Relaxed surfaces of MgZnO2 (Pmc21)

Miller indices refer to the conventional cell with roughly a = 3.3 Å, b = 5.7 Å, c = 5.2 Å. A slab's termination, or an adsorbate's site, needn't be the most stable one. Unless it was free, the lattice is the bulk crystal's, which may come from another functional.

A (010) slab (4 Mg, 8 O and 4 Zn atoms), relaxed in r2SCAN:
16
Lattice="3.2649 0 0 0 5.153 0 0 0 23.6718" pbc="T T F"
O 1.632 4.542 7.216
Zn 1.632 2.728 7.474
Mg 0 5.141 7.997
O 0 1.947 8.134
O 0 4.529 9.933
Mg 0 2.559 10.047
O 1.632 1.958 10.917
Zn 1.632 5.121 10.858
Zn 1.632 2.544 12.814
O 1.632 4.535 12.755
Mg 0 5.136 13.625
O 0 1.953 13.739
O 0 4.523 15.538
Mg 0 2.565 15.675
Zn 1.632 0.151 16.198
O 1.632 1.965 16.455

A (010) slab with H added as an adsorbate (1 H, 8 Mg, 16 O and 8 Zn atoms, net moment 0.8 μB), relaxed in r2SCAN with the first 20 atoms held:
33
Lattice="3.2649 5.153 0 -3.2649 5.153 0 0 0 23.6718" pbc="T T F"
O -1.632 4.542 5.966
O 1.632 4.542 5.966
Zn -1.632 2.728 6.224
Zn 1.632 2.728 6.224
Mg 0 5.141 6.747
Mg 0 10.294 6.747
O 0 1.947 6.884
O 0 7.1 6.884
O 0 4.529 8.683
O 0 9.682 8.683
Mg 0 2.559 8.797
Mg 0 7.712 8.797
Zn -1.632 5.121 9.608
Zn 1.632 5.121 9.608
O -1.632 7.111 9.667
O 1.632 7.111 9.667
O -1.632 4.535 11.505
O 1.632 4.535 11.505
Zn -1.632 7.697 11.564
Zn 1.632 7.697 11.564
Mg 0.009 5.122 12.402
Mg -0.009 10.275 12.402
O -0.01 1.944 12.506
O 0.01 7.097 12.506
O 0.008 4.521 14.306
O -0.008 9.672 14.306
Mg 0.04 2.559 14.384
Mg -0.04 7.711 14.385
Zn -1.633 5.272 15
O -1.633 7.109 15.228
O 1.633 7.108 15.293
Zn 1.633 4.96 15.399
H 1.633 7.305 16.238

A (010) slab with H added as an adsorbate (1 H, 8 Mg, 16 O and 8 Zn atoms, net moment 0.8 μB), relaxed in r2SCAN with the first 20 atoms held:
33
Lattice="3.2649 5.153 0 -3.2649 5.153 0 0 0 23.6718" pbc="T T F"
O -1.632 4.542 5.966
O 1.632 4.542 5.966
Zn -1.632 2.728 6.224
Zn 1.632 2.728 6.224
Mg 0 5.141 6.747
Mg 0 10.294 6.747
O 0 1.947 6.884
O 0 7.1 6.884
O 0 4.529 8.683
O 0 9.682 8.683
Mg 0 2.559 8.797
Mg 0 7.712 8.797
Zn -1.632 5.121 9.608
Zn 1.632 5.121 9.608
O -1.632 7.111 9.667
O 1.632 7.111 9.667
O -1.632 4.535 11.505
O 1.632 4.535 11.505
Zn -1.632 7.697 11.564
Zn 1.632 7.697 11.564
Mg 0 5.112 12.41
Mg 0 10.265 12.41
O -0.001 1.944 12.509
O 0.001 7.097 12.507
H 1.641 6.547 13.969
O 0.014 4.532 14.324
O -0.013 9.684 14.325
Mg 0.091 2.602 14.41
Mg -0.087 7.752 14.41
O 1.635 6.92 14.867
Zn -1.633 5.274 15.006
O -1.631 7.104 15.271
Zn 1.633 4.934 15.551

A (010) slab (8 Mg, 16 O and 8 Zn atoms), relaxed in r2SCAN with the first 20 atoms held:
32
Lattice="3.2649 5.153 0 -3.2649 5.153 0 0 0 23.6718" pbc="T T F"
O -1.632 4.542 5.966
O 1.632 4.542 5.966
Zn -1.632 2.728 6.224
Zn 1.632 2.728 6.224
Mg 0 5.141 6.747
Mg 0 10.294 6.747
O 0 1.947 6.884
O 0 7.1 6.884
O 0 4.529 8.683
O 0 9.682 8.683
Mg 0 2.559 8.797
Mg 0 7.712 8.797
Zn -1.632 5.121 9.608
Zn 1.632 5.121 9.608
O -1.632 7.111 9.667
O 1.632 7.111 9.667
O -1.632 4.535 11.505
O 1.632 4.535 11.505
Zn -1.632 7.697 11.564
Zn 1.632 7.697 11.564
Mg -0.001 5.135 12.376
Mg 0.001 10.288 12.376
O 0 1.951 12.49
O 0 7.104 12.49
O -0.005 4.521 14.286
O 0.005 9.673 14.286
Mg -0.003 2.562 14.426
Mg 0.004 7.714 14.427
Zn 1.633 5.291 14.945
Zn -1.633 5.308 14.951
O -1.633 7.122 15.208
O 1.633 7.106 15.207

A (010) slab (8 Mg, 16 O and 8 Zn atoms), relaxed in HSE06+D4 with the first 20 atoms held:
32
Lattice="3.2649 5.153 0 -3.2649 5.153 0 0 0 23.6718" pbc="T T F"
O -1.632 4.542 5.966
O 1.632 4.542 5.966
Zn -1.632 2.728 6.224
Zn 1.632 2.728 6.224
Mg 0 5.141 6.747
Mg 0 10.294 6.747
O 0 1.947 6.884
O 0 7.1 6.884
O 0 4.529 8.683
O 0 9.682 8.683
Mg 0 2.559 8.797
Mg 0 7.712 8.797
Zn -1.632 5.121 9.608
Zn 1.632 5.121 9.608
O -1.632 7.111 9.667
O 1.632 7.111 9.667
O -1.632 4.535 11.505
O 1.632 4.535 11.505
Zn -1.632 7.697 11.564
Zn 1.632 7.697 11.564
Mg 0 5.135 12.368
Mg 0 10.288 12.368
O 0 1.949 12.482
O 0 7.102 12.482
O 0 4.523 14.276
O 0 9.676 14.276
Mg 0 2.565 14.412
Mg 0 7.718 14.412
Zn -1.632 5.301 14.938
Zn 1.632 5.301 14.938
O -1.632 7.117 15.187
O 1.632 7.117 15.187

A (010) slab with H added as an adsorbate (1 H, 8 Mg, 16 O and 8 Zn atoms, net moment 1 μB), relaxed in HSE06+D4 with the first 20 atoms held:
33
Lattice="3.2649 5.153 0 -3.2649 5.153 0 0 0 23.6718" pbc="T T F"
O -1.632 4.542 5.966
O 1.632 4.542 5.966
Zn -1.632 2.728 6.224
Zn 1.632 2.728 6.224
Mg 0 5.141 6.747
Mg 0 10.294 6.747
O 0 1.947 6.884
O 0 7.1 6.884
O 0 4.529 8.683
O 0 9.682 8.683
Mg 0 2.559 8.797
Mg 0 7.712 8.797
Zn -1.632 5.121 9.608
Zn 1.632 5.121 9.608
O -1.632 7.111 9.667
O 1.632 7.111 9.667
O -1.632 4.535 11.505
O 1.632 4.535 11.505
Zn -1.632 7.697 11.564
Zn 1.632 7.697 11.564
Mg 0.01 5.124 12.396
Mg -0.01 10.277 12.396
O -0.01 1.94 12.488
O 0.01 7.093 12.487
O 0.006 4.517 14.279
O -0.006 9.669 14.279
Mg 0.042 2.564 14.36
Mg -0.042 7.717 14.36
Zn -1.632 5.266 14.973
O -1.632 7.103 15.177
O 1.633 7.127 15.25
Zn 1.633 4.954 15.41
H 1.633 7.293 16.197
